Relaxed point defects in CdGaSbTe (R3m)

Each is one defect in a periodic cell, named by the atoms that it adds and removes. Nearby atoms may have rearranged, and its site needn't be the most stable one. Unless it was free, the lattice is the bulk crystal's, which may come from another functional.

Zn in place of one Ga atom (Cd23Ga22Sb23Te23Zn, charge -1), relaxed in r2SCAN+rVV10:
92
Lattice="0 2.5511 14.8205 13.2561 -2.5511 7.4103 11.0468 11.4801 0" pbc="T T T"
Cd 11.046 11.446 0.022
Sb 4.411 -0.004 2.794
Sb 6.629 3.838 2.788
Sb 8.832 7.652 2.797
Sb 13.256 7.651 2.801
Sb 11.045 11.485 2.799
Ga 4.418 2.548 3.584
Ga 8.833 2.553 3.587
Ga 6.624 6.381 3.603
Ga 11.04 6.369 3.587
Ga 13.242 10.197 3.611
Te 8.846 2.544 6.25
Te 4.426 2.554 6.242
Te 11.056 6.364 6.245
Te 11.055 -1.275 6.252
Te 13.262 2.541 6.251
Te 6.632 6.381 6.265
Te 15.47 6.373 6.26
Te 8.853 10.21 6.269
Te 13.25 10.208 6.267
Te 17.678 10.199 6.254
Cd 6.631 1.274 7.424
Cd 11.055 1.261 7.427
Cd 15.472 1.258 7.421
Cd 4.421 5.103 7.428
Cd 8.843 5.095 7.426
Cd 13.263 5.089 7.426
Cd 17.688 5.102 7.423
Cd 15.46 8.929 7.431
Cd 19.896 8.921 7.424
Cd 2.233 1.285 7.461
Cd 11.052 8.899 7.46
Sb 2.174 1.255 10.219
Sb 6.629 1.261 10.202
Sb 11.053 1.271 10.206
Sb 15.467 1.268 10.201
Sb 4.418 5.112 10.207
Sb 8.827 5.094 10.206
Sb 13.265 5.094 10.205
Sb 17.676 5.105 10.203
Sb 15.452 8.93 10.208
Sb 19.889 8.925 10.205
Sb 11.046 8.967 10.218
Ga 8.835 -0.005 11.001
Ga 13.253 -0.008 11.018
Ga 2.22 3.789 10.987
Ga 6.616 3.811 10.994
Ga 11.04 3.821 10.997
Ga 15.464 3.815 11
Ga 8.868 7.649 10.988
Ga 13.214 7.65 10.984
Ga 22.094 7.646 11.023
Ga 17.66 7.658 10.999
Zn 11.042 11.473 11.048
Ga 15.434 11.498 10.984
Te 8.839 -0.001 13.658
Te 13.261 -0.012 13.674
Te 2.201 3.822 13.662
Te 6.624 3.828 13.659
Te 11.049 3.826 13.661
Te 15.465 3.825 13.663
Te 8.839 7.658 13.661
Te 13.267 7.661 13.659
Te 17.68 7.653 13.664
Te 11.055 11.475 13.689
Te 15.469 11.478 13.658
Cd 4.41 2.548 14.832
Cd 8.835 2.55 14.833
Cd 13.257 2.539 14.84
Cd 6.641 6.384 14.83
Cd 11.054 6.387 14.823
Cd 15.462 6.382 14.833
Cd 19.895 6.388 14.847
Cd 8.867 10.218 14.842
Cd 13.245 10.221 14.844
Cd 17.67 10.21 14.834
Cd 22.083 10.214 14.876
Sb 13.256 2.533 17.62
Sb 8.834 2.559 17.615
Sb 11.054 6.374 17.602
Sb 15.469 6.375 17.614
Sb 19.901 6.39 17.625
Sb 17.662 10.196 17.615
Sb 22.13 10.184 17.633
Ga 11.025 1.237 18.399
Ga 6.618 1.267 18.41
Ga 13.256 5.082 18.406
Ga 17.686 5.106 18.409
Ga 15.451 8.922 18.418
Ga 19.899 8.958 18.398
Te 17.675 5.1 21.075
Te 19.889 8.921 21.072

One interstitial H atom (Cd12Ga12HSb12Te12, charge -1), loosely relaxed in r2SCAN+rVV10:
49
Lattice="-8.8374 2.5511 -7.4103 -2.2094 -8.929 -7.4103 -11.0468 1.2756 7.4103" pbc="T T T"
Cd -11.043 -6.364 -14.775
Sb -11.039 -6.375 -11.991
Ga -11.045 -3.85 -11.146
Te -6.62 -3.808 -8.566
Te -4.437 -7.67 -8.538
Te -15.475 -3.816 -8.503
Te -11.018 -3.798 -8.491
Te -8.892 0.011 -8.549
Cd -17.663 -5.126 -7.351
Cd -13.235 -5.092 -7.372
Cd -4.417 -5.109 -7.367
Cd -11.205 -1.17 -7.414
Cd -6.672 -1.239 -7.383
Cd -8.791 -5.083 -7.348
Ga -4.423 -2.56 -4.727
Sb -4.425 -5.227 -4.606
Sb -17.685 -5.129 -4.578
Sb -13.253 -5.095 -4.595
Sb -8.828 -5.102 -4.572
Sb -19.907 -1.28 -4.586
Sb -15.482 -1.284 -4.636
Sb -11.071 -1.274 -4.63
Sb -6.728 -1.221 -4.622
Sb -13.266 2.524 -4.621
Ga -15.446 -6.376 -3.77
Ga -11.042 -6.373 -3.785
Ga -6.635 -6.418 -3.753
Ga -17.683 -2.56 -3.812
Ga -13.264 -2.538 -3.801
Ga -8.868 -2.54 -3.767
Ga -15.463 1.263 -3.798
Ga -11.044 1.274 -3.808
Ga -6.646 1.283 -3.735
Te -4.431 -2.549 -1.436
Te -11.006 1.293 -1.163
Te -11.035 -6.383 -1.123
Te -13.255 -2.558 -1.145
Te -8.827 -2.565 -1.105
Te -15.473 1.264 -1.143
Te -6.585 1.277 -1.08
Cd -11.045 -3.822 0.049
Cd -6.471 -3.736 -0.008
Cd -4.389 -0.182 0.005
Cd -13.21 0.02 -0.003
Cd -8.812 0.004 0.041
H -15.512 -1.328 1.111
Sb -8.835 -0.002 2.818
Sb -13.17 0.052 2.753
Ga -11.042 -1.267 3.627

One interstitial H atom (Cd12Ga12HSb12Te12, atomic moments summing to 0.6 μB), relaxed in r2SCAN+rVV10:
49
Lattice="-8.8374 2.5511 -7.4103 -2.2094 -8.929 -7.4103 -11.0468 1.2756 7.4103" pbc="T T T"
Sb -11.473 -6.157 -12.141
Ga -11.124 -3.705 -11.209
Te -4.463 -7.628 -8.593
Te -11.056 -3.83 -8.558
Te -15.484 -3.818 -8.54
Te -6.63 -3.801 -8.534
Te -8.852 -0.015 -8.535
Cd -17.681 -5.112 -7.375
Cd -13.263 -5.079 -7.369
Cd -8.825 -5.063 -7.362
Cd -4.417 -5.096 -7.372
Cd -15.453 -1.269 -7.362
Cd -11.063 -1.278 -7.373
Cd -6.617 -1.246 -7.342
Sb -17.602 -5.062 -4.603
Sb -13.236 -5.07 -4.599
Sb -8.863 -5.078 -4.588
Sb -4.486 -5.06 -4.603
Sb -19.914 -1.272 -4.599
Sb -15.502 -1.259 -4.591
Sb -11.09 -1.262 -4.597
Sb -6.655 -1.319 -4.569
Sb -13.358 2.568 -4.565
H -7.703 1.932 -4.139
Ga -15.422 -6.361 -3.836
Ga -11.054 -6.362 -3.803
Ga -6.664 -6.356 -3.788
Ga -17.694 -2.523 -3.776
Ga -13.292 -2.529 -3.79
Ga -8.888 -2.535 -3.763
Ga -4.447 -2.543 -3.808
Ga -15.551 1.288 -3.799
Ga -11.206 1.262 -3.756
Ga -6.306 1.119 -3.659
Te -11.051 -6.374 -1.134
Te -8.85 -2.557 -1.113
Te -13.267 -2.542 -1.132
Te -4.428 -2.544 -1.139
Te -15.472 1.272 -1.13
Te -11.045 1.284 -1.116
Te -6.61 1.272 -1.051
Cd -13.29 -7.636 -0.065
Cd -11.061 -3.822 0.041
Cd -13.248 0.009 0.05
Cd -8.843 -0.016 0.064
Cd -4.379 -0.016 0.084
Sb -13.297 0.01 2.818
Sb -8.912 0.015 2.836
Ga -11.098 -1.268 3.62

One interstitial H atom (Cd23Ga23HSb23Te23, charge +1), relaxed in r2SCAN+rVV10:
93
Lattice="0 2.5511 14.8205 13.2561 -2.5511 7.4103 11.0468 11.4801 0" pbc="T T T"
Sb 4.505 0.038 2.766
Sb 6.612 3.835 2.791
Sb 8.814 7.65 2.788
H 12.113 10.881 3.319
Ga 4.397 2.575 3.629
Ga 8.817 2.557 3.597
Ga 6.592 6.376 3.609
Ga 11.003 6.365 3.627
Ga 13.664 9.963 3.744
Te 11.021 -1.254 6.249
Te 13.252 2.55 6.258
Te 4.442 2.575 6.276
Te 8.833 2.562 6.255
Te 6.626 6.395 6.263
Te 11.048 6.355 6.272
Te 15.461 6.378 6.261
Te 8.844 10.217 6.277
Te 13.27 10.208 6.315
Te 17.676 10.212 6.257
Cd 2.232 1.324 7.431
Cd 6.644 1.272 7.434
Cd 11.038 1.291 7.42
Cd 15.462 1.296 7.423
Cd 4.416 5.133 7.434
Cd 8.817 5.102 7.432
Cd 13.267 5.088 7.432
Cd 17.67 5.112 7.427
Cd 11.031 8.891 7.429
Cd 19.875 8.927 7.422
Cd 15.504 8.909 7.456
Sb 23.934 9.141 10.063
Sb 2.193 1.284 10.204
Sb 6.607 1.288 10.205
Sb 10.983 1.329 10.196
Sb 15.455 1.293 10.2
Sb 4.415 5.109 10.207
Sb 8.812 5.13 10.204
Sb 13.24 5.112 10.203
Sb 17.653 5.107 10.2
Sb 11.028 8.934 10.201
Sb 15.439 8.936 10.221
Sb 19.807 8.948 10.196
Ga 8.796 0.008 11.026
Ga 13.198 0.141 11.041
Ga 2.201 3.83 11.001
Ga 6.61 3.832 11.009
Ga 15.441 3.836 11.015
Ga 11.011 3.867 11.012
Ga 17.619 7.64 11.023
Ga 21.938 7.618 11.048
Ga 8.809 7.668 11.017
Ga 13.226 7.652 11.01
Ga 11.026 11.479 10.997
Ga 15.442 11.486 11.004
Te 8.83 0.008 13.677
Te 13.25 -0.001 13.68
Te 6.632 3.844 13.669
Te 11.046 3.836 13.668
Te 15.458 3.83 13.669
Te 2.234 3.85 13.669
Te 8.838 7.659 13.675
Te 13.255 7.65 13.67
Te 17.673 7.653 13.677
Te 11.041 11.457 13.667
Te 15.478 11.478 13.664
Cd 4.431 2.541 14.805
Cd 8.835 2.561 14.826
Cd 13.251 2.556 14.836
Cd 6.623 6.391 14.834
Cd 11.044 6.379 14.835
Cd 15.466 6.377 14.834
Cd 19.882 6.387 14.848
Cd 8.814 10.206 14.833
Cd 13.274 10.207 14.804
Cd 17.678 10.197 14.839
Cd 22.075 10.219 14.85
Sb 8.859 2.567 17.601
Sb 13.257 2.559 17.611
Sb 11.036 6.384 17.611
Sb 15.467 6.357 17.611
Sb 19.869 6.389 17.62
Sb 13.26 10.112 17.587
Sb 17.674 10.205 17.612
Sb 22.084 10.211 17.62
Ga 6.679 1.266 18.421
Ga 11.048 1.278 18.41
Ga 13.24 5.102 18.421
Ga 17.667 5.095 18.431
Ga 15.489 8.884 18.427
Ga 19.87 8.929 18.42
Te 17.673 5.115 21.086
Te 19.876 8.937 21.079
Cd 13.259 0.001 22.114

One interstitial Cu atom (Cd23CuGa23Sb23Te23, charge +1), relaxed in r2SCAN+rVV10:
93
Lattice="0 2.5511 14.8205 13.2561 -2.5511 7.4103 11.0468 11.4801 0" pbc="T T T"
Cd 0.021 0.024 0.031
Sb 4.418 0.005 2.792
Sb 6.625 3.83 2.791
Sb 8.838 7.659 2.823
Sb 13.258 7.658 2.822
Sb 11.047 11.49 2.8
Ga 4.408 2.551 3.594
Ga 8.827 2.565 3.601
Ga 6.618 6.362 3.606
Ga 11.043 6.365 3.601
Ga 13.251 10.212 3.598
Te 8.842 10.146 6.246
Te 11.062 -1.282 6.252
Te 4.432 2.546 6.252
Te 8.848 2.548 6.258
Te 13.263 2.546 6.254
Te 6.64 6.36 6.262
Te 11.063 6.359 6.255
Te 15.496 6.374 6.263
Te 13.267 10.202 6.255
Te 17.676 10.212 6.259
Cd 2.225 1.27 7.408
Cd 6.636 1.28 7.424
Cd 11.052 1.275 7.422
Cd 15.462 1.27 7.425
Cd 4.424 5.088 7.421
Cd 8.85 5.09 7.426
Cd 13.274 5.089 7.417
Cd 11.072 8.907 7.407
Cd 15.472 8.929 7.423
Cd 19.883 8.974 7.442
Cd 17.609 4.998 7.472
Sb 2.228 1.298 10.184
Sb 6.627 1.28 10.2
Sb 11.046 1.279 10.197
Sb 15.468 1.28 10.196
Sb 4.42 5.104 10.196
Sb 8.835 5.098 10.2
Sb 13.255 5.101 10.192
Sb 17.679 5.106 10.23
Sb 11.048 8.914 10.181
Sb 15.465 8.932 10.196
Sb 19.881 8.94 10.211
Ga 11.078 11.466 10.936
Ga 8.832 0.006 11.004
Ga 13.25 0.007 11.001
Ga 2.2 3.838 11.008
Ga 6.617 3.823 11.007
Ga 11.038 3.824 11.002
Ga 15.451 3.821 11.006
Ga 8.833 7.64 11
Ga 13.257 7.644 10.992
Ga 17.664 7.658 11.005
Ga 22.085 7.662 10.996
Ga 15.462 11.473 11.002
Te 8.816 0.014 13.672
Te 13.278 0.015 13.667
Te 2.219 3.829 13.664
Te 6.627 3.823 13.665
Te 11.045 3.824 13.661
Te 15.477 3.815 13.664
Te 13.25 7.601 13.652
Te 8.839 7.656 13.661
Te 17.67 7.657 13.665
Te 11.127 11.475 13.681
Te 15.439 11.488 13.665
Cd 22.095 10.163 14.678
Cd 4.422 2.553 14.84
Cd 8.836 2.567 14.837
Cd 13.255 2.571 14.83
Cd 6.64 6.364 14.841
Cd 11.029 6.36 14.842
Cd 15.476 6.356 14.831
Cd 19.865 6.358 14.821
Cd 17.655 10.204 14.821
Cd 13.357 10.076 14.89
Cd 8.859 10.168 14.894
Sb 22.095 10.279 17.507
Sb 8.83 2.578 17.612
Sb 13.264 2.575 17.605
Sb 11.046 6.382 17.612
Sb 15.465 6.383 17.605
Sb 19.888 6.367 17.597
Sb 17.659 10.233 17.598
Ga 19.85 8.922 18.346
Ga 6.622 1.291 18.425
Ga 11.04 1.332 18.417
Ga 13.252 5.111 18.42
Ga 17.66 5.098 18.404
Ga 15.466 8.917 18.423
Cu 22.123 9.078 19.809
Te 17.686 5.063 21.062
Te 19.85 8.941 21.088

One interstitial Li atom (Cd23Ga23LiSb23Te23, charge +1), relaxed in r2SCAN+rVV10:
93
Lattice="0 2.5511 14.8205 13.2561 -2.5511 7.4103 11.0468 11.4801 0" pbc="T T T"
Cd 0.058 0.02 0.039
Sb 4.418 0.002 2.789
Sb 6.628 3.823 2.79
Sb 8.84 7.65 2.811
Sb 13.255 7.653 2.819
Sb 11.051 11.477 2.805
Ga 4.416 2.545 3.595
Ga 8.834 2.553 3.589
Ga 6.624 6.363 3.602
Ga 11.045 6.362 3.602
Ga 13.26 10.202 3.601
Te 11.056 -1.239 6.25
Te 8.837 2.544 6.246
Te 13.269 2.542 6.246
Te 17.675 10.206 6.247
Te 4.429 2.549 6.251
Te 6.637 6.37 6.256
Te 11.056 6.371 6.256
Te 15.464 6.38 6.25
Te 8.846 10.182 6.256
Te 13.265 10.201 6.255
Cd 2.227 1.27 7.414
Cd 6.631 1.275 7.423
Cd 15.474 1.276 7.428
Cd 4.425 5.097 7.418
Cd 8.846 5.097 7.42
Cd 13.259 5.094 7.426
Cd 11.064 8.919 7.418
Cd 15.469 8.927 7.426
Cd 19.85 8.946 7.45
Cd 11.052 1.347 7.459
Cd 17.606 5.056 7.465
Sb 2.232 1.287 10.191
Sb 6.633 1.276 10.198
Sb 11.047 1.271 10.224
Sb 15.472 1.274 10.201
Sb 4.43 5.101 10.192
Sb 8.841 5.093 10.194
Sb 13.26 5.097 10.2
Sb 17.68 5.1 10.228
Sb 11.05 8.906 10.194
Sb 15.468 8.926 10.197
Sb 19.886 8.921 10.215
Ga 8.829 -0.008 11.003
Ga 13.259 -0.003 11.001
Ga 2.218 3.828 10.997
Ga 6.628 3.82 11.003
Ga 11.045 3.826 11.006
Ga 15.458 3.817 11.009
Ga 8.836 7.633 11.002
Ga 13.262 7.641 11.002
Ga 17.664 7.648 11.009
Ga 22.092 7.646 11.007
Ga 11.081 11.456 10.953
Ga 15.472 11.469 10.997
Te 8.827 0.006 13.665
Te 13.282 0.006 13.661
Te 2.228 3.832 13.656
Te 6.633 3.826 13.661
Te 11.053 3.824 13.662
Te 15.475 3.826 13.664
Te 8.845 7.641 13.66
Te 13.258 7.646 13.661
Te 17.68 7.647 13.664
Te 11.097 11.451 13.664
Te 15.472 11.488 13.657
Cd 22.103 10.202 14.745
Cd 4.433 2.551 14.837
Cd 8.842 2.558 14.824
Cd 13.264 2.557 14.825
Cd 6.636 6.369 14.838
Cd 11.056 6.368 14.835
Cd 15.474 6.372 14.833
Cd 19.884 6.367 14.827
Cd 17.675 10.194 14.827
Cd 8.847 10.151 14.866
Cd 13.339 10.158 14.876
Sb 22.095 10.202 17.544
Sb 8.821 2.559 17.601
Sb 13.276 2.558 17.602
Sb 11.049 6.375 17.607
Sb 15.467 6.372 17.607
Sb 19.889 6.354 17.605
Sb 17.661 10.212 17.604
Ga 6.617 1.274 18.412
Ga 11.042 1.307 18.361
Ga 13.251 5.102 18.409
Ga 17.665 5.091 18.411
Ga 15.461 8.913 18.414
Ga 19.849 8.901 18.37
Li 22.105 10.189 20.328
Te 17.688 5.093 21.07
Te 19.847 8.897 21.077

One interstitial Ag atom (AgCd23Ga23Sb23Te23, charge +1), relaxed in r2SCAN+rVV10:
93
Lattice="0 2.5511 14.8205 13.2561 -2.5511 7.4103 11.0468 11.4801 0" pbc="T T T"
Cd 11.048 11.479 0.032
Sb 4.39 0.023 2.789
Sb 6.627 3.829 2.817
Sb 8.844 7.653 2.815
Sb 13.253 7.659 2.808
Sb 11.039 11.482 2.805
Ga 8.822 2.548 3.621
Ga 4.402 2.562 3.609
Ga 6.632 6.377 3.619
Ga 11.043 6.38 3.624
Ga 13.236 10.204 3.609
Te 17.68 10.204 6.245
Te 11.075 -1.254 6.256
Te 4.421 2.541 6.268
Te 8.845 2.552 6.274
Te 13.268 2.554 6.25
Te 6.625 6.378 6.284
Te 11.049 6.383 6.278
Te 15.461 6.383 6.315
Te 8.839 10.212 6.279
Te 13.236 10.221 6.259
Cd 2.209 1.28 7.441
Cd 6.632 1.274 7.43
Cd 11.054 1.286 7.439
Cd 4.421 5.084 7.436
Cd 8.84 5.104 7.43
Cd 13.24 5.093 7.443
Cd 17.678 5.079 7.419
Cd 11.046 8.929 7.435
Cd 15.443 8.961 7.404
Cd 19.913 8.965 7.409
Cd 15.45 1.255 7.451
Sb 2.216 1.276 10.218
Sb 6.628 1.274 10.21
Sb 11.048 1.271 10.215
Sb 15.452 1.283 10.222
Sb 4.421 5.094 10.21
Sb 8.842 5.07 10.203
Sb 13.249 5.097 10.215
Sb 17.676 5.068 10.188
Sb 11.072 8.94 10.21
Sb 15.447 8.949 10.177
Sb 19.913 8.952 10.182
Ga 17.672 7.647 10.807
Ga 8.827 0.005 11.024
Ga 13.245 -0.007 11.025
Ga 2.209 3.816 11.025
Ga 6.619 3.815 11.024
Ga 11.045 3.809 11.027
Ga 15.447 3.826 11.027
Ga 8.913 7.595 11.011
Ga 13.261 7.637 11.014
Ga 22.087 7.643 11.024
Ga 11.051 11.481 11.034
Ga 15.467 11.481 11.027
Te 17.68 7.653 13.513
Te 8.845 -0.002 13.689
Te 13.259 -0.001 13.683
Te 2.209 3.821 13.68
Te 6.63 3.826 13.68
Te 11.046 3.831 13.681
Te 15.476 3.824 13.691
Te 8.834 7.661 13.663
Te 13.258 7.662 13.681
Te 11.055 11.484 13.688
Te 15.468 11.48 13.691
Cd 13.252 2.549 14.83
Cd 4.42 2.555 14.837
Cd 8.836 2.551 14.834
Cd 11.044 6.379 14.83
Cd 15.459 6.374 14.818
Cd 19.891 6.377 14.827
Cd 17.679 10.205 14.822
Cd 22.103 10.208 14.849
Cd 6.649 6.363 14.865
Cd 8.861 10.199 14.861
Cd 13.256 10.208 14.853
Ag 17.66 7.647 16.36
Sb 13.259 2.52 17.603
Sb 8.863 2.568 17.608
Sb 11.016 6.396 17.608
Sb 22.104 10.2 17.625
Sb 15.429 6.357 17.681
Sb 19.907 6.368 17.684
Sb 17.677 10.229 17.683
Ga 11.044 1.261 18.426
Ga 6.617 1.373 18.411
Ga 13.149 5.041 18.418
Ga 17.663 5.06 18.488
Ga 15.43 8.932 18.491
Ga 19.911 8.942 18.498
Te 17.679 5.071 21.129
Te 19.9 8.936 21.142

One interstitial Al atom (AlCd23Ga23Sb23Te23, charge +3), relaxed in r2SCAN+rVV10:
93
Lattice="0 2.5511 14.8205 13.2561 -2.5511 7.4103 11.0468 11.4801 0" pbc="T T T"
Cd 0.166 0.094 0.14
Sb 4.409 0.008 2.806
Sb 6.618 3.82 2.806
Sb 8.828 7.639 2.877
Sb 13.226 7.655 2.878
Sb 11.043 11.479 2.878
Ga 4.406 2.547 3.614
Ga 8.827 2.564 3.598
Ga 6.611 6.341 3.643
Ga 11.026 6.345 3.65
Ga 13.263 10.208 3.63
Te 11.05 -1.326 6.233
Te 8.829 2.496 6.257
Te 13.281 2.508 6.264
Te 4.426 2.566 6.265
Te 6.644 6.335 6.286
Te 11.074 6.321 6.29
Te 15.488 6.382 6.263
Te 8.833 10.13 6.292
Te 13.261 10.191 6.278
Te 17.636 10.226 6.253
Cd 2.241 1.26 7.403
Cd 4.406 5.105 7.436
Cd 8.852 5.052 7.43
Cd 13.297 5.063 7.436
Cd 11.08 8.875 7.409
Cd 15.456 8.919 7.45
Cd 6.599 1.285 7.46
Cd 15.513 1.309 7.458
Cd 11.052 1.48 7.559
Cd 17.503 5.002 7.566
Cd 19.739 9.007 7.558
Sb 2.256 1.302 10.172
Sb 6.615 1.278 10.224
Sb 15.471 1.28 10.222
Sb 4.418 5.103 10.205
Sb 8.835 5.072 10.198
Sb 13.256 5.084 10.208
Sb 11.041 8.861 10.177
Sb 15.464 8.915 10.213
Sb 11.035 1.255 10.292
Sb 17.677 5.099 10.297
Sb 19.875 8.918 10.298
Ga 11.139 11.413 10.861
Ga 8.797 -0.003 11.042
Ga 13.266 0.007 11.031
Ga 2.211 3.83 11.005
Ga 6.613 3.825 11.014
Ga 11.039 3.825 11.023
Ga 15.442 3.814 11.039
Ga 8.821 7.611 10.994
Ga 13.261 7.627 10.997
Ga 22.085 7.635 11.042
Ga 15.463 11.452 10.997
Ga 17.643 7.646 11.056
Te 8.835 7.594 13.65
Te 11.019 11.507 13.645
Te 8.763 0.024 13.705
Te 13.291 0.022 13.697
Te 6.616 3.831 13.664
Te 11.051 3.824 13.673
Te 15.474 3.846 13.685
Te 2.263 3.875 13.66
Te 17.643 7.65 13.701
Te 13.206 7.656 13.656
Te 15.404 11.519 13.656
Cd 22.071 10.195 14.583
Cd 8.831 2.595 14.817
Cd 13.264 2.585 14.818
Cd 19.833 6.334 14.818
Cd 15.415 6.385 14.838
Cd 17.589 10.201 14.816
Cd 4.437 2.565 14.866
Cd 11.043 6.347 14.858
Cd 6.626 6.35 14.863
Cd 8.848 10.02 14.959
Cd 13.432 10.081 14.971
Sb 22.083 10.198 17.547
Sb 8.782 2.582 17.586
Sb 13.297 2.582 17.587
Sb 19.865 6.306 17.587
Sb 11.037 6.378 17.622
Sb 15.441 6.374 17.612
Sb 17.606 10.227 17.586
Ga 11.035 1.381 18.269
Ga 19.764 8.857 18.277
Ga 6.602 1.275 18.42
Ga 13.23 5.111 18.427
Ga 17.626 5.09 18.419
Ga 15.439 8.898 18.428
Al 22.094 10.196 20.254
Te 17.718 5.121 21.077
Te 19.916 8.939 21.056

One interstitial Al atom (AlCd23Ga23Sb23Te23, charge +1), relaxed in r2SCAN+rVV10:
93
Lattice="0 2.5511 14.8205 13.2561 -2.5511 7.4103 11.0468 11.4801 0" pbc="T T T"
Sb 4.368 0.022 2.779
Sb 6.62 3.823 2.774
Sb 13.186 7.648 2.784
Sb 11.024 11.45 2.787
Sb 8.792 7.634 2.998
Ga 8.814 2.528 3.573
Ga 4.391 2.564 3.568
Ga 13.224 10.188 3.596
Ga 6.542 6.337 3.651
Ga 11.024 6.339 3.651
Te 11.035 -1.283 6.247
Te 8.839 2.513 6.225
Te 13.25 2.541 6.235
Te 4.45 2.561 6.222
Te 15.47 6.375 6.241
Te 17.671 10.182 6.243
Te 6.595 6.361 6.303
Te 11.057 6.358 6.302
Te 8.816 10.219 6.279
Te 13.246 10.204 6.255
Cd 2.233 1.3 7.353
Cd 6.629 1.256 7.412
Cd 11.05 1.267 7.413
Cd 15.446 1.261 7.418
Cd 4.371 5.081 7.441
Cd 8.824 5.052 7.378
Cd 13.282 5.074 7.427
Cd 17.667 5.088 7.417
Cd 11.03 8.931 7.396
Cd 15.453 8.922 7.412
Cd 19.883 8.921 7.416
Cd 24.27 8.911 7.42
Sb 2.342 1.374 10.122
Sb 8.823 4.917 10.149
Sb 6.634 1.237 10.191
Sb 11.059 1.231 10.188
Sb 15.445 1.279 10.19
Sb 4.415 5.121 10.209
Sb 13.234 5.09 10.197
Sb 17.646 5.096 10.195
Sb 11.012 8.934 10.186
Sb 15.439 8.912 10.187
Sb 19.855 8.908 10.19
Ga 8.816 7.461 10.873
Ga 11.185 11.571 10.859
Ga 8.837 -0.025 10.998
Ga 13.252 -0.036 10.993
Ga 6.573 3.767 11.01
Ga 11.06 3.756 11.006
Ga 15.431 3.817 11.005
Ga 2.204 3.877 11.015
Ga 13.226 7.638 10.995
Ga 17.639 7.635 11.007
Ga 22.054 7.67 11.042
Ga 15.484 11.45 10.989
Al 8.816 10.206 11.986
Te 8.825 7.71 13.611
Te 10.977 11.45 13.61
Te 15.403 11.501 13.638
Te 8.812 -0.007 13.661
Te 13.247 0 13.654
Te 2.179 3.806 13.667
Te 6.623 3.842 13.663
Te 11.025 3.838 13.663
Te 15.447 3.822 13.663
Te 13.244 7.654 13.652
Te 17.655 7.652 13.666
Cd 8.823 2.542 14.816
Cd 13.235 2.55 14.822
Cd 4.412 2.564 14.824
Cd 6.619 6.397 14.822
Cd 11.037 6.39 14.819
Cd 15.446 6.369 14.827
Cd 19.864 6.379 14.816
Cd 13.221 10.191 14.824
Cd 17.614 10.22 14.775
Cd 22.079 10.222 14.815
Cd 8.822 10.2 15.111
Sb 17.498 10.285 17.546
Sb 8.812 2.54 17.587
Sb 13.238 2.547 17.597
Sb 11.018 6.374 17.594
Sb 15.44 6.375 17.599
Sb 19.883 6.389 17.606
Sb 22.074 10.201 17.601
Ga 19.7 9.021 18.288
Ga 6.571 1.322 18.408
Ga 11.019 1.277 18.413
Ga 13.224 5.093 18.398
Ga 17.649 5.111 18.42
Ga 15.37 8.912 18.403
Te 19.915 8.899 21.03
Te 17.656 5.097 21.075

One interstitial Al atom (AlCd23Ga23Sb23Te23, charge +2, atomic moments summing to 0.5 μB), relaxed in r2SCAN+rVV10:
93
Lattice="0 2.5511 14.8205 13.2561 -2.5511 7.4103 11.0468 11.4801 0" pbc="T T T"
Cd 0.121 0.064 0.125
Sb 4.409 0.001 2.806
Sb 6.611 3.829 2.799
Sb 8.825 7.636 2.87
Sb 13.228 7.657 2.863
Sb 11.04 11.478 2.867
Ga 4.403 2.544 3.602
Ga 8.816 2.571 3.596
Ga 11.031 6.348 3.639
Ga 6.6 6.35 3.636
Ga 13.258 10.205 3.631
Te 11.05 -1.273 6.253
Te 8.815 2.527 6.256
Te 13.267 2.53 6.264
Te 4.423 2.558 6.254
Te 6.628 6.348 6.283
Te 11.058 6.339 6.283
Te 15.474 6.389 6.27
Te 8.833 10.154 6.289
Te 13.262 10.196 6.28
Te 17.652 10.215 6.254
Cd 2.229 1.27 7.402
Cd 6.602 1.277 7.443
Cd 15.479 1.287 7.445
Cd 4.406 5.091 7.442
Cd 8.837 5.082 7.44
Cd 13.272 5.086 7.448
Cd 11.07 8.893 7.417
Cd 11.031 1.442 7.517
Cd 17.539 5.023 7.532
Cd 15.462 8.93 7.454
Cd 19.774 8.994 7.544
Sb 2.255 1.283 10.17
Sb 6.627 1.28 10.212
Sb 15.466 1.275 10.213
Sb 4.409 5.09 10.213
Sb 8.835 5.085 10.209
Sb 13.258 5.082 10.218
Sb 11.06 8.86 10.183
Sb 15.465 8.921 10.22
Sb 11.035 1.262 10.263
Sb 17.667 5.101 10.274
Sb 19.874 8.921 10.29
Ga 11.127 11.412 10.875
Ga 8.807 0.001 11.036
Ga 13.258 0.007 11.025
Ga 2.198 3.818 11.001
Ga 6.615 3.825 11.013
Ga 11.036 3.824 11.027
Ga 15.444 3.809 11.037
Ga 8.827 7.628 10.999
Ga 13.268 7.621 11.012
Ga 22.082 7.634 11.039
Ga 15.474 11.463 11.001
Ga 17.644 7.645 11.053
Te 8.783 0.015 13.698
Te 13.274 0.012 13.685
Te 2.237 3.85 13.663
Te 6.611 3.829 13.665
Te 11.043 3.824 13.678
Te 15.469 3.829 13.685
Te 8.838 7.611 13.658
Te 13.23 7.649 13.672
Te 17.652 7.647 13.7
Te 11.056 11.473 13.661
Te 15.433 11.509 13.657
Cd 22.075 10.196 14.681
Cd 8.821 2.58 14.823
Cd 13.256 2.568 14.821
Cd 19.852 6.344 14.83
Cd 17.621 10.196 14.828
Cd 4.425 2.557 14.86
Cd 6.624 6.359 14.853
Cd 11.045 6.356 14.859
Cd 15.443 6.367 14.854
Cd 8.847 10.056 14.948
Cd 13.401 10.11 14.941
Sb 8.789 2.593 17.589
Sb 13.29 2.592 17.587
Sb 19.86 6.311 17.599
Sb 11.039 6.377 17.625
Sb 15.454 6.382 17.626
Sb 17.611 10.219 17.596
Sb 22.083 10.196 17.565
Ga 11.034 1.373 18.288
Ga 19.78 8.863 18.308
Ga 6.61 1.274 18.416
Ga 13.244 5.117 18.428
Ga 17.635 5.077 18.427
Ga 15.436 8.913 18.436
Al 22.096 10.2 20.289
Te 17.695 5.106 21.083
Te 19.88 8.921 21.087
